Relaxed structures from a DFT study of an O vacancy near the interface of amorphous SiO2 on amorphous InGaZnO4 (model 2)

They can include metastable forms and reference structures, such as a clean host or a free molecule. Learned potentials proposed many of the starting structures, and made any amorphous part.

A periodic cell (Ga20In20O149Si35Zn20), relaxed in r2SCAN:
244
Lattice="11 0 0 0 11 0 0 0 26.7144" pbc="T T T"
O 7.014 1.469 0.112
In 8.335 5.795 0.092
O 1.371 7.09 0.145
In 0.031 9.104 0.076
O 3.566 9.165 0.143
Zn 8.996 1.181 0.268
O 7.261 3.969 0.545
Zn 10.681 3.49 0.623
Zn 5.876 0.169 0.842
O 6.696 6.967 0.763
O 6.886 9.56 0.842
O 9.776 10.587 0.979
Ga 2.587 10.555 1.185
O 9.849 7.884 1.304
Zn 2.986 7.717 1.4
O 4.259 0.254 1.74
Zn 2.333 2.569 1.72
O 3.958 6.096 1.665
O 9.513 2.44 1.824
Zn 0.02 6.416 1.765
O 0.989 4.117 1.967
O 1.677 9.15 2.044
O 9.163 5.42 2.079
O 1.59 0.862 2.164
In 8.554 9.291 2.277
Zn 10.565 0.771 2.471
In 7.935 3.579 2.644
In 5.667 6.857 2.636
O 4.358 8.531 2.947
O 3.316 3.243 3.179
In 2.836 5.263 3.202
O 1.295 6.706 3.169
Ga 4.75 10.252 3.308
O 6.623 2.15 3.403
O 7.567 7.759 3.435
O 9.034 10.907 3.52
O 6.85 5.222 3.627
O 6.523 10.322 3.712
In 0.137 3.604 3.809
Ga 8.633 6.167 3.791
Ga 1.685 8.437 3.822
Zn 4.795 2.357 4.001
Zn 1.95 0.794 4.235
O 0.227 1.634 4.309
O 3.861 0.469 4.412
Ga 7.42 0.79 4.399
O 9.271 4.175 4.448
O 4.423 6.199 4.424
O 0.859 9.859 4.788
O 9.859 6.964 4.883
Zn 6.916 8.758 5.065
Zn 10.078 0.107 5.171
O 1.512 4.659 5.164
Ga 5.788 5.148 5.253
Ga 3.613 7.768 5.268
O 8.652 1.416 5.646
O 4.628 3.624 5.594
O 4.996 9.037 5.773
Ga 2.821 3.631 6.093
O 8.322 9.646 6.09
O 6.165 0.99 6.21
O 6.56 6.758 6.153
O 2.421 1.8 6.271
In 0.06 6.096 6.252
O 7.053 4.25 6.381
In 4.308 0.048 6.459
In 9.028 3.296 6.452
Ga 0.983 9.685 6.645
O 10.91 0.135 7.015
O 3.72 6.87 6.952
Zn 6.108 2.721 7.205
O 2.679 9.831 7.243
Zn 7.845 0.419 7.271
Ga 7.639 5.833 7.344
Ga 0.913 1.62 7.388
O 10.934 3.153 7.408
O 9.438 5.269 7.37
Zn 5.41 7.799 7.367
O 10.903 8.358 7.458
Ga 9.031 8.833 7.537
O 2.857 4.14 7.855
O 8.029 2.285 8.129
O 1.022 6.077 8.187
Ga 2.939 5.975 8.317
O 8.178 7.443 8.374
O 4.395 0.608 8.544
Zn 3.356 2.519 8.827
O 8.362 10.133 8.757
Zn 0.03 4.472 8.861
O 5.403 3.055 8.977
O 5.39 8.746 8.969
O 1.667 1.481 9.066
O 7.129 5.276 9.081
Ga 0.64 7.825 9.237
In 3.526 9.714 9.16
O 2.537 7.751 9.554
Ga 8.561 2.689 9.818
O 4.142 5.771 9.759
Ga 8.7 6.152 9.788
Ga 5.607 4.637 9.911
O 0.481 9.59 10.021
Zn 9.805 10.582 9.997
O 9.942 1.513 10.158
O 9.425 4.367 10.23
O 10.321 7.041 10.229
In 7.038 8.921 10.2
In 5.259 1.326 10.385
Ga 0.675 1.984 10.501
O 3.683 2.66 10.816
O 0.998 3.83 10.786
O 3.468 10.605 11.038
O 7.316 2.128 11.095
Ga 3.667 7.079 11.098
O 7.87 7.115 11.158
O 6.074 10.589 11.255
O 8.712 9.726 11.493
Ga 2.708 3.916 11.624
O 5.867 4.729 11.746
In 1.55 10.116 11.729
O 5.277 7.849 11.816
Zn 10.514 4.655 11.954
O 0.902 1.111 12.083
O 2.955 5.684 12.2
In 9.635 7.939 12.227
O 2.693 8.271 12.269
In 7.593 0.36 12.417
Zn 6.903 3.379 12.656
In 6.669 6.412 12.735
In 4.397 9.634 12.707
O 10.758 6.299 12.854
Zn 1.445 7.048 13.148
O 0.284 9.063 13.28
O 2.564 3.422 13.398
O 6.167 1.825 13.471
O 8.067 4.717 13.529
O 10.323 3.44 13.62
O 8.938 0.685 13.845
O 8.147 7.565 13.817
O 2.417 10.506 13.781
In 0.949 2.085 13.886
In 3.458 5.08 14.224
O 5.586 10.465 14.156
O 5.267 6.226 14.383
Si 1.119 9.856 14.463
Si 9.153 4.077 14.583
Si 5.596 0.977 14.736
O 0.147 0.07 14.981
O 2.163 6.5 15.052
Si 9.505 10.959 15.135
O 4.145 1.534 15.22
Si 8.157 8.085 15.348
O 8.99 9.456 15.342
O 8.275 3.01 15.436
O 4.016 8.241 15.589
O 1.636 2.478 15.726
Si 5.29 7.243 15.681
O 1.422 8.913 15.734
O 9.84 4.989 15.762
O 6.589 8.16 15.779
O 6.578 1.118 16.034
Si 2.512 7.765 16.023
Si 3.163 2.425 16.123
O 3.874 3.999 16.131
O 9.169 0.762 16.488
Si 7.961 1.828 16.487
O 8.82 7.194 16.506
O 5.096 6.229 16.933
Si 9.387 5.811 17.09
Si 4.655 4.751 17.404
O 2.546 7.507 17.604
O 3.178 1.99 17.665
O 5.921 3.886 17.821
O 8.253 5.027 17.937
O 7.945 2.381 18.004
O 10.547 6.174 18.164
O 0.763 0.816 18.413
Si 7.386 3.798 18.515
O 3.66 4.839 18.648
Si 2.038 1.8 18.789
Si 2.585 7.929 19.165
O 1.417 3.204 19.292
O 9.89 9.809 19.274
O 2.998 9.47 19.411
Si 10.882 0.083 19.576
Si 10.866 6.561 19.715
O 1.143 7.544 19.76
O 2.926 1.098 19.951
O 3.667 7.066 19.981
O 7.324 3.813 20.123
Si 3.824 5.476 20.139
O 9.966 1.168 20.382
O 9.713 7.452 20.446
O 0.147 5.17 20.521
Si 2.595 10.617 20.495
Si 9.326 9.018 20.623
O 0.998 10.529 20.627
Si 1.286 4.018 20.686
O 5.284 5.281 20.732
O 2.684 4.774 21.035
O 7.738 9.084 20.993
Si 6.487 4.431 21.369
Si 9.44 0.621 21.826
O 1.032 2.909 21.839
O 7.818 0.568 21.938
O 9.868 10.007 21.855
O 3.259 10.486 21.931
O 7.402 5.409 22.238
O 5.811 3.257 22.251
Si 7.293 10.038 22.26
O 5.704 9.892 22.357
O 10.08 1.555 22.975
Si 4.426 10.611 23.015
Si 0.5 2.305 23.235
O 8.8 7.404 23.345
O 4.883 1.102 23.427
O 9.675 5.021 23.443
Si 8.281 5.867 23.515
Si 5.292 2.643 23.633
O 7.905 9.75 23.744
O 1.402 1.232 24.08
O 3.93 3.351 24.221
O 0.518 3.523 24.288
O 3.854 9.879 24.326
Si 8.909 8.642 24.388
O 0.946 6.072 24.458
Si 10.802 4.931 24.571
O 6.454 2.873 24.75
O 10.362 9.108 24.838
O 7.55 5.62 24.903
O 3.216 7.343 24.968
Si 4.018 8.691 25.393
O 5.608 8.383 25.452
Si 2.079 6.361 25.584
Si 1.206 1.25 25.705
Si 3.473 3.495 25.764
O 8.19 8.139 25.785
O 2.748 4.911 25.996
O 10.213 4.936 26.107
O 10.786 1.833 26.214
O 2.402 2.32 26.307
O 1.512 10.784 26.332
Si 6.391 2.934 26.377
Si 6.772 8.292 26.546
O 4.782 3.163 26.7

A periodic cell (Ga20In20O149Si35Zn20), relaxed in r2SCAN:
244
Lattice="11 0 0 0 11 0 0 0 26.7144" pbc="T T T"
O 6.923 1.293 0.063
O 1.248 6.906 0.102
Zn 8.938 1.117 0.178
O 3.611 9.051 0.209
In 10.991 9.1 0.161
Zn 10.717 3.319 0.53
O 7.212 3.784 0.512
O 6.676 6.795 0.745
Zn 5.79 0.035 0.858
O 6.754 9.388 0.867
O 9.629 10.535 0.955
Ga 2.55 10.489 1.076
Zn 2.698 7.665 1.537
Zn 0.092 6.023 1.552
O 3.943 6.228 1.649
O 9.481 2.353 1.717
Zn 2.373 2.472 1.695
O 4.205 0.078 1.807
O 10.057 8.039 1.839
O 1.447 9.153 1.76
O 0.954 4.025 1.9
O 9.159 5.427 1.867
O 1.54 0.813 2.038
In 8.385 9.359 2.309
Zn 10.47 0.735 2.491
In 7.981 3.504 2.623
In 5.642 6.817 2.617
O 3.683 3.307 2.692
O 1.354 6.703 2.953
In 2.895 5.183 3.12
Ga 0.303 8.255 3.318
O 6.665 2.103 3.405
O 7.413 7.765 3.404
Ga 4.643 10.217 3.449
O 6.935 5.204 3.544
Ga 8.66 6.243 3.533
O 3.998 8.497 3.475
O 8.944 10.91 3.549
O 6.448 10.29 3.728
Zn 4.784 2.303 3.85
In 0.24 3.462 3.837
Zn 1.782 0.268 4.037
O 0.27 1.486 4.301
O 9.35 4.176 4.28
O 3.727 0.482 4.44
O 4.504 6.111 4.423
O 9.971 7.181 4.405
O 0.616 9.697 4.421
Ga 7.402 0.772 4.47
O 1.863 4.369 4.805
Zn 6.975 8.777 5.14
Ga 5.919 5.082 5.189
Ga 3.973 7.747 5.236
Zn 10.108 10.839 5.218
O 4.785 3.537 5.458
O 8.724 1.377 5.667
O 5.086 9.123 5.923
Ga 3.013 3.591 6.01
In 0.291 6.524 6.009
O 8.469 9.579 6.102
O 6.205 0.964 6.223
O 6.566 6.758 6.177
In 9.084 3.345 6.305
O 7.135 4.265 6.363
In 4.235 0.186 6.514
O 2.631 1.822 6.464
O 3.676 7.039 6.944
O 10.959 0.241 7.048
O 9.513 5.41 7.147
Zn 6.191 2.726 7.199
O 0.009 3.265 7.168
Zn 7.941 0.501 7.314
Ga 0.971 1.754 7.303
Ga 7.711 5.853 7.354
O 2.693 9.934 7.444
Zn 5.464 7.789 7.461
Ga 9.076 8.852 7.649
O 3.012 4.208 7.723
O 10.922 8.417 7.718
Ga 0.948 9.986 7.876
O 8.11 2.389 8.102
Ga 2.967 5.968 8.265
O 8.185 7.463 8.42
Zn 10.873 4.666 8.503
O 4.51 0.683 8.606
O 1.177 6.03 8.738
Zn 3.38 2.574 8.783
O 8.394 10.207 8.785
O 5.447 3.152 8.936
O 1.639 1.606 9.038
O 5.502 8.728 9.049
O 7.192 5.292 9.099
In 3.747 9.791 9.267
Ga 0.713 7.709 9.413
O 4.187 5.916 9.711
O 2.577 8.002 9.737
Ga 8.584 2.843 9.799
O 0.562 9.849 9.816
Ga 5.61 4.73 9.89
Ga 8.69 6.263 9.873
Zn 9.769 10.721 10.093
O 9.939 1.64 10.168
O 9.511 4.51 10.155
In 7.096 9.029 10.281
In 5.347 1.475 10.399
O 10.242 7.302 10.382
Ga 0.681 2.07 10.512
O 3.736 2.763 10.764
O 1.033 3.817 10.998
O 7.359 2.259 11.1
Ga 3.661 7.156 11.134
O 3.518 10.672 11.136
O 7.833 7.201 11.227
O 6.125 10.708 11.238
O 8.744 9.825 11.55
Ga 2.757 3.945 11.668
O 5.851 4.809 11.738
In 1.585 10.151 11.69
Zn 10.579 4.744 11.938
O 5.243 7.936 11.904
O 0.889 1.111 12.065
O 2.986 5.726 12.225
In 9.605 8.013 12.357
O 2.663 8.311 12.378
In 7.59 0.462 12.462
Zn 6.909 3.476 12.657
In 6.627 6.479 12.772
In 4.351 9.686 12.831
O 10.743 6.351 12.928
Zn 1.457 7.03 13.178
O 0.26 9.195 13.215
O 2.683 3.408 13.433
O 6.167 1.922 13.486
O 8.077 4.798 13.52
O 10.342 3.512 13.623
In 0.965 2.145 13.838
O 2.431 10.565 13.815
O 8.969 0.774 13.858
O 8.097 7.631 13.881
O 5.662 10.539 14.158
In 3.497 5.094 14.252
O 5.285 6.25 14.446
Si 1.114 9.903 14.442
Si 9.167 4.154 14.568
Si 5.621 1.051 14.751
O 0.156 0.098 15.01
Si 9.518 0.029 15.146
O 2.174 6.477 15.084
O 4.153 1.538 15.238
O 8.936 9.546 15.348
O 8.288 3.084 15.42
Si 8.125 8.165 15.406
O 3.993 8.266 15.612
O 1.621 2.484 15.704
Si 5.27 7.27 15.741
O 1.381 8.886 15.664
O 9.824 5.078 15.754
O 6.564 8.192 15.873
O 6.603 1.2 16.043
Si 2.483 7.771 16.023
Si 3.142 2.416 16.122
O 3.855 3.989 16.154
O 9.194 0.837 16.497
Si 7.993 1.907 16.477
O 8.851 7.3 16.543
O 5.032 6.249 16.978
Si 9.371 5.881 17.087
Si 4.622 4.75 17.42
O 2.482 7.542 17.609
O 3.136 1.928 17.653
O 5.906 3.905 17.818
O 8.198 5.121 17.907
O 7.988 2.466 17.989
O 10.534 6.181 18.172
O 0.729 0.757 18.443
Si 7.38 3.861 18.489
O 3.619 4.802 18.659
Si 2.009 1.749 18.788
O 1.393 3.17 19.249
Si 2.546 7.913 19.181
O 9.878 9.736 19.315
O 2.95 9.451 19.445
Si 10.845 0.033 19.608
Si 10.842 6.527 19.73
O 1.121 7.505 19.801
O 2.894 1.068 19.971
O 3.639 7.036 19.97
O 7.322 3.849 20.094
Si 3.773 5.446 20.145
O 9.88 1.096 20.387
O 0.098 5.115 20.502
O 9.69 7.392 20.491
Si 2.56 10.593 20.537
Si 1.243 3.972 20.646
Si 9.303 8.956 20.665
O 0.962 10.525 20.685
O 5.223 5.235 20.752
O 2.623 4.743 21.028
O 7.717 8.998 21.05
Si 6.472 4.425 21.342
Si 9.379 0.558 21.842
O 0.973 2.835 21.764
O 9.834 9.953 21.895
O 7.763 0.475 22.001
O 3.24 10.419 21.963
O 5.872 3.218 22.23
O 7.386 5.454 22.155
Si 7.267 9.937 22.326
O 5.68 9.775 22.419
O 10.02 1.52 22.963
Si 4.41 10.536 23.048
Si 0.465 2.236 23.164
O 4.878 1.044 23.373
O 9.624 4.921 23.398
O 8.846 7.335 23.399
Si 8.261 5.817 23.454
Si 5.305 2.58 23.583
O 7.882 9.645 23.815
O 1.383 1.153 23.963
O 3.942 3.308 24.142
O 0.516 3.452 24.216
O 0.916 5.985 24.39
O 3.878 9.839 24.397
Si 10.777 4.842 24.505
Si 8.907 8.557 24.46
O 6.46 2.759 24.717
O 7.443 5.541 24.79
O 10.349 9.034 24.93
O 3.129 7.319 24.968
O 5.589 8.218 25.433
Si 4.005 8.606 25.432
Si 2.031 6.275 25.538
Si 1.195 1.169 25.591
Si 3.444 3.416 25.677
O 2.757 4.849 25.934
O 8.21 8.015 25.872
O 10.178 4.81 26.038
O 10.75 1.707 26.095
O 2.351 2.265 26.187
O 1.546 10.719 26.197
Si 6.329 2.765 26.338
Si 6.732 8.131 26.549
O 4.733 3.029 26.615
In 8.214 5.548 26.665

A periodic cell (Ga20In20O149Si35Zn20, charge +1, net moment 1 μB), relaxed in r2SCAN:
244
Lattice="11 0 0 0 11 0 0 0 26.7144" pbc="T T T"
O 6.983 1.248 0.095
O 1.399 6.974 0.199
In 0.166 9.063 0.246
O 3.649 9.156 0.214
Zn 8.96 1.062 0.276
O 7.258 3.735 0.492
Zn 10.576 3.349 0.622
O 6.569 6.795 0.719
O 6.923 9.372 0.964
O 9.697 10.483 1.04
Zn 5.902 10.977 0.951
Ga 2.67 10.578 1.213
Zn 10.947 6.065 1.328
Zn 2.249 2.666 1.632
Zn 2.969 7.814 1.574
O 3.84 6.143 1.723
O 4.331 0.139 1.892
O 9.48 2.284 1.875
O 0.817 4.28 1.942
O 9.042 5.415 1.874
O 10.342 7.872 1.871
O 1.596 9.19 1.947
O 1.667 0.903 2.143
In 8.608 9.207 2.384
Zn 10.697 0.601 2.467
In 7.928 3.533 2.639
In 5.654 6.774 2.631
O 3.147 3.346 3.113
O 4.343 8.505 3.123
In 2.75 5.368 3.317
O 6.474 2.233 3.388
O 7.583 7.708 3.463
Ga 0.504 8.52 3.542
Ga 4.848 10.216 3.538
O 6.869 5.2 3.573
Ga 8.77 6.166 3.636
O 10.124 9.957 3.644
O 6.737 10.415 3.719
In 0.173 3.493 3.83
Zn 4.621 2.456 3.862
O 1.939 7.234 4.075
Zn 1.966 0.613 4.218
O 0.225 1.512 4.272
O 9.301 4.278 4.312
O 3.95 0.598 4.438
O 4.472 6.17 4.412
O 10.25 7.054 4.457
Ga 7.022 1.015 4.644
O 1.509 9.688 4.828
Ga 3.581 7.822 4.929
O 1.502 4.632 5.124
Zn 6.964 8.727 5.124
Zn 9.925 0.097 5.194
Ga 5.824 5.14 5.201
O 8.611 1.509 5.405
O 4.63 3.63 5.545
O 4.886 9.197 5.57
Ga 2.838 3.663 6.094
In 0.2 6.245 6.136
O 6.507 6.862 6.135
O 8.34 9.727 6.103
O 6.139 1.042 6.315
O 2.427 1.837 6.286
In 9.04 3.392 6.367
O 7.061 4.319 6.353
In 4.164 0.235 6.521
Ga 1.072 9.714 6.615
O 3.474 7.124 6.758
O 10.925 0.144 6.9
O 9.456 5.422 7.044
Zn 5.214 7.927 7.218
Zn 7.838 0.465 7.347
Zn 6.117 2.845 7.252
Ga 7.668 5.963 7.283
Ga 0.885 1.641 7.368
O 10.91 3.187 7.357
O 10.936 8.409 7.392
O 2.677 9.998 7.378
Ga 9.086 8.924 7.568
O 2.904 4.258 7.821
O 8.062 2.336 8.043
O 1.022 6.135 8.155
Ga 2.948 6.127 8.224
O 8.237 7.502 8.34
O 4.422 0.735 8.581
Zn 3.353 2.62 8.836
Zn 0.125 4.503 8.817
O 5.418 8.844 8.836
O 8.377 10.192 8.771
O 1.662 1.567 9.029
O 5.414 3.167 8.989
O 7.208 5.314 8.999
Ga 0.656 7.882 9.217
In 3.587 9.806 9.216
O 2.551 7.81 9.509
O 4.237 5.941 9.618
Ga 8.586 2.741 9.762
Ga 8.732 6.21 9.765
Ga 5.657 4.773 9.854
O 0.471 9.641 10.003
O 9.956 1.554 10.087
O 9.472 4.416 10.13
Zn 9.789 10.621 10.067
O 10.337 7.103 10.211
In 6.995 8.944 10.19
In 5.293 1.441 10.407
Ga 0.679 2.014 10.488
O 3.666 2.697 10.807
O 1.003 3.865 10.752
Ga 3.684 7.125 11.047
O 7.351 2.179 11.053
O 7.87 7.144 11.125
O 3.454 10.674 11.073
O 6.066 10.649 11.198
O 8.684 9.747 11.5
Ga 2.697 3.95 11.615
O 5.895 4.796 11.684
In 1.538 10.141 11.721
O 5.3 7.925 11.751
Zn 10.524 4.69 11.911
O 0.882 1.139 12.068
O 3.01 5.711 12.139
In 9.631 7.968 12.22
O 2.704 8.292 12.229
In 7.553 0.375 12.426
Zn 6.927 3.435 12.605
In 6.669 6.459 12.717
In 4.378 9.672 12.713
O 10.764 6.325 12.818
Zn 1.45 7.079 13.109
O 0.297 9.074 13.267
O 6.141 1.899 13.424
O 2.522 3.475 13.384
O 8.069 4.769 13.493
O 10.319 3.491 13.582
O 8.95 0.726 13.799
O 8.146 7.589 13.803
O 2.431 10.506 13.774
In 0.918 2.122 13.872
O 5.635 10.527 14.095
In 3.458 5.104 14.206
O 5.258 6.261 14.352
Si 1.125 9.871 14.457
Si 9.152 4.128 14.551
Si 5.597 1.039 14.699
O 0.149 0.09 14.946
O 2.16 6.534 15
Si 9.506 10.991 15.092
O 4.137 1.555 15.195
Si 8.157 8.114 15.335
O 8.971 9.495 15.299
O 8.278 3.047 15.386
O 4.014 8.262 15.585
O 1.618 2.468 15.713
O 9.83 5.032 15.742
Si 5.285 7.257 15.67
O 1.42 8.934 15.733
O 6.588 8.168 15.77
O 6.586 1.17 15.988
Si 2.506 7.777 16
Si 3.143 2.421 16.116
O 3.833 4.004 16.123
O 9.178 0.796 16.442
Si 7.976 1.867 16.439
O 8.847 7.247 16.495
O 5.077 6.227 16.905
Si 9.373 5.845 17.076
Si 4.644 4.747 17.381
O 2.525 7.46 17.57
O 3.161 1.954 17.652
O 5.917 3.87 17.748
O 8.208 5.073 17.893
O 7.978 2.414 17.956
O 10.516 6.166 18.182
O 0.766 0.778 18.478
Si 7.375 3.814 18.455
O 3.691 4.815 18.659
Si 2.062 1.753 18.814
Si 2.581 7.895 19.127
O 1.459 3.159 19.328
O 2.967 9.446 19.34
O 9.913 9.763 19.374
Si 10.904 0.045 19.654
Si 10.873 6.526 19.728
O 1.155 7.502 19.751
O 3.682 7.061 19.948
O 2.97 1.044 19.963
O 7.295 3.798 20.061
Si 3.843 5.475 20.14
O 9.971 1.115 20.466
O 0.162 5.129 20.52
O 9.756 7.405 20.528
Si 2.633 10.553 20.485
Si 1.316 3.999 20.7
Si 9.376 8.968 20.728
O 1.041 10.508 20.696
O 5.296 5.301 20.763
O 2.704 4.775 21.042
O 7.8 9.003 21.154
Si 6.523 4.438 21.328
Si 9.472 0.569 21.917
O 1.059 2.914 21.88
O 3.366 10.306 21.876
O 9.928 9.963 21.958
O 7.858 0.482 22.105
O 7.528 5.416 22.107
O 5.889 3.284 22.266
Si 7.371 9.943 22.434
O 5.789 9.771 22.559
O 10.106 1.543 23.037
Si 4.455 10.531 23.021
O 4.844 1.074 23.271
Si 0.532 2.285 23.259
Si 8.326 5.797 23.45
O 9.716 4.94 23.473
O 8.899 7.322 23.454
Si 5.308 2.578 23.575
O 8.008 9.649 23.92
O 1.431 1.191 24.085
O 3.961 3.292 24.198
O 0.557 3.473 24.356
O 3.858 9.891 24.38
O 1.004 6.02 24.508
Si 8.989 8.515 24.543
Si 10.85 4.891 24.597
O 6.453 2.674 24.732
O 7.445 5.487 24.743
O 3.251 7.349 25.038
O 10.431 8.954 25.051
Si 4.062 8.7 25.441
O 5.666 8.406 25.473
Si 2.154 6.314 25.622
Si 1.214 1.204 25.703
Si 3.501 3.43 25.734
O 8.251 7.932 25.933
O 2.859 4.878 25.998
O 10.213 4.913 26.134
O 10.765 1.724 26.229
O 2.36 2.332 26.298
Si 6.361 2.699 26.348
O 1.578 10.77 26.352
In 8.129 5.558 26.645
Si 6.777 8.17 26.6
O 4.774 3.003 26.683

A periodic cell (Ga20In20O149Si35Zn20, charge +2), relaxed in HSE06:
244
Lattice="11 0 0 0 11 0 0 0 26.7144" pbc="T T T"
O 6.987 1.247 0.107
O 1.429 6.959 0.199
In 0.192 9.068 0.236
O 3.652 9.159 0.196
Zn 8.966 1.046 0.264
O 7.255 3.729 0.502
Zn 10.56 3.349 0.618
O 6.593 6.796 0.736
Zn 5.906 10.946 0.923
O 6.96 9.36 0.974
O 9.718 10.474 1.039
Ga 2.684 10.58 1.2
Zn 10.95 6.057 1.28
Zn 2.268 2.669 1.622
Zn 2.997 7.815 1.554
O 3.867 6.146 1.745
O 4.346 0.117 1.891
O 9.465 2.284 1.873
O 0.806 4.263 1.949
O 9.045 5.416 1.867
O 10.38 7.868 1.871
O 1.613 9.193 1.934
O 1.689 0.903 2.142
Zn 10.712 0.602 2.448
In 8.66 9.177 2.36
In 7.93 3.536 2.634
In 5.678 6.781 2.633
O 3.13 3.36 3.121
O 4.383 8.508 3.129
In 2.792 5.376 3.33
O 6.478 2.273 3.429
O 7.628 7.716 3.464
Ga 0.539 8.521 3.526
Ga 4.857 10.226 3.544
O 6.9 5.218 3.581
Ga 8.791 6.157 3.623
O 10.143 9.947 3.635
O 6.729 10.438 3.748
In 0.184 3.493 3.815
Zn 4.61 2.471 3.881
O 1.979 7.239 4.039
Zn 1.966 0.6 4.203
O 0.234 1.528 4.247
O 9.324 4.26 4.296
O 4.499 6.181 4.405
O 3.95 0.599 4.45
O 10.288 7.017 4.452
Ga 7.015 1.032 4.662
O 1.512 9.677 4.834
Ga 3.607 7.827 4.917
O 1.49 4.639 5.11
Zn 6.977 8.748 5.113
Zn 9.926 0.097 5.183
Ga 5.839 5.149 5.201
O 8.612 1.51 5.412
O 4.607 3.673 5.529
O 4.888 9.202 5.575
Ga 2.833 3.69 6.104
In 0.175 6.208 6.136
O 6.506 6.858 6.134
O 8.354 9.733 6.11
O 6.134 1.056 6.329
O 2.432 1.87 6.294
O 7.059 4.31 6.347
In 9.029 3.383 6.362
In 4.163 0.257 6.532
Ga 1.087 9.729 6.622
O 3.467 7.131 6.741
O 10.954 0.167 6.869
O 9.433 5.408 6.981
Zn 5.209 7.932 7.213
Zn 6.144 2.85 7.285
O 10.902 3.204 7.332
Ga 7.666 5.961 7.274
Zn 7.844 0.463 7.358
Ga 0.886 1.667 7.362
O 10.943 8.441 7.398
O 2.69 10.018 7.385
Ga 9.089 8.927 7.575
O 2.891 4.293 7.821
O 8.069 2.338 8.051
O 0.994 6.136 8.103
Ga 2.926 6.165 8.224
O 8.267 7.481 8.303
O 4.419 0.75 8.586
Zn 0.126 4.502 8.827
O 5.415 8.846 8.839
O 8.371 10.179 8.774
Zn 3.336 2.653 8.853
O 1.642 1.612 9.025
O 5.397 3.197 8.992
O 7.196 5.334 8.987
Ga 0.632 7.912 9.221
In 3.6 9.815 9.22
O 2.517 7.805 9.483
O 4.225 5.969 9.613
Ga 8.583 2.747 9.777
Ga 8.713 6.231 9.764
Ga 5.647 4.806 9.852
O 0.44 9.654 10.022
O 9.95 1.562 10.096
O 9.461 4.429 10.11
Zn 9.751 10.63 10.102
O 10.316 7.118 10.193
In 6.958 8.969 10.222
In 5.299 1.479 10.397
Ga 0.671 2.014 10.503
O 3.669 2.709 10.815
O 0.995 3.864 10.758
O 7.336 2.194 11.051
Ga 3.663 7.12 11.061
O 7.839 7.166 11.113
O 3.423 10.634 11.073
O 6.048 10.688 11.166
O 8.634 9.748 11.511
Ga 2.686 3.945 11.636
O 5.914 4.822 11.671
In 1.512 10.139 11.729
O 5.27 7.946 11.762
Zn 10.506 4.688 11.924
O 0.891 1.147 12.08
O 3.018 5.699 12.146
In 9.595 7.978 12.226
O 2.669 8.279 12.214
In 7.487 0.368 12.46
Zn 6.916 3.448 12.614
In 6.646 6.475 12.722
In 4.318 9.662 12.735
O 10.737 6.347 12.782
Zn 1.417 7.089 13.135
O 0.277 9.073 13.261
O 6.123 1.912 13.426
O 2.498 3.49 13.398
O 8.059 4.761 13.516
O 10.304 3.485 13.582
O 8.903 0.673 13.807
O 8.118 7.589 13.798
O 2.408 10.482 13.769
In 0.902 2.133 13.884
O 5.609 10.549 14.052
In 3.432 5.108 14.229
O 5.234 6.26 14.348
Si 1.098 9.866 14.458
Si 9.141 4.113 14.565
Si 5.576 1.048 14.696
O 0.12 0.084 14.933
O 2.143 6.543 14.998
Si 9.48 10.96 15.1
O 4.122 1.561 15.193
Si 8.137 8.092 15.339
O 8.979 9.455 15.31
O 8.288 3.017 15.394
O 3.997 8.262 15.569
O 1.613 2.454 15.713
O 9.831 5.012 15.746
Si 5.264 7.255 15.666
O 1.401 8.931 15.727
O 6.566 8.165 15.758
O 6.569 1.157 15.975
Si 2.493 7.783 16.001
Si 3.133 2.42 16.125
O 3.813 4.006 16.132
O 9.147 0.758 16.449
Si 7.959 1.841 16.445
O 8.804 7.202 16.486
O 5.048 6.228 16.895
Si 9.374 5.824 17.081
Si 4.646 4.744 17.381
O 2.524 7.467 17.565
O 3.159 1.954 17.656
O 5.937 3.881 17.697
O 8.24 5.034 17.914
O 7.95 2.385 17.959
O 10.518 6.181 18.169
Si 7.369 3.795 18.449
O 0.78 0.779 18.487
O 3.733 4.797 18.684
Si 2.072 1.749 18.826
Si 2.59 7.892 19.124
O 1.474 3.152 19.347
O 2.975 9.44 19.338
O 9.93 9.77 19.37
Si 10.92 0.044 19.66
Si 10.88 6.528 19.716
O 1.169 7.488 19.745
O 3.698 7.059 19.932
O 2.988 1.035 19.96
O 7.249 3.791 20.049
Si 3.852 5.479 20.156
O 9.987 1.113 20.468
O 0.157 5.127 20.502
O 9.771 7.412 20.515
Si 2.649 10.547 20.48
Si 1.316 4.01 20.703
Si 9.39 8.971 20.714
O 1.058 10.508 20.698
O 5.283 5.309 20.825
O 2.694 4.796 21.044
O 7.817 9.003 21.145
Si 6.516 4.428 21.335
Si 9.486 0.564 21.913
O 1.057 2.946 21.901
O 9.939 9.961 21.949
O 3.392 10.301 21.865
O 7.876 0.475 22.109
O 7.544 5.385 22.109
O 5.905 3.263 22.273
Si 7.397 9.935 22.427
O 5.817 9.763 22.56
O 10.117 1.535 23.036
Si 4.48 10.517 23.008
O 4.862 1.055 23.288
Si 0.529 2.292 23.261
Si 8.331 5.784 23.447
O 9.723 4.937 23.49
O 8.902 7.306 23.457
Si 5.323 2.56 23.576
O 8.033 9.638 23.916
O 1.432 1.202 24.091
O 3.977 3.275 24.199
O 0.539 3.46 24.383
O 3.878 9.869 24.362
O 1.019 6.003 24.518
Si 9 8.499 24.539
Si 10.855 4.889 24.606
O 6.46 2.664 24.741
O 7.451 5.479 24.742
O 3.272 7.336 25.037
O 10.437 8.922 25.068
Si 4.075 8.69 25.428
O 5.678 8.404 25.497
Si 2.176 6.301 25.617
Si 1.222 1.216 25.702
Si 3.518 3.424 25.727
O 8.261 7.917 25.932
O 2.888 4.873 25.998
O 10.217 4.927 26.147
O 10.779 1.719 26.253
O 2.369 2.34 26.304
Si 6.364 2.691 26.351
O 1.586 10.783 26.354
In 8.116 5.542 26.634
Si 6.798 8.163 26.605
O 4.78 2.992 26.687
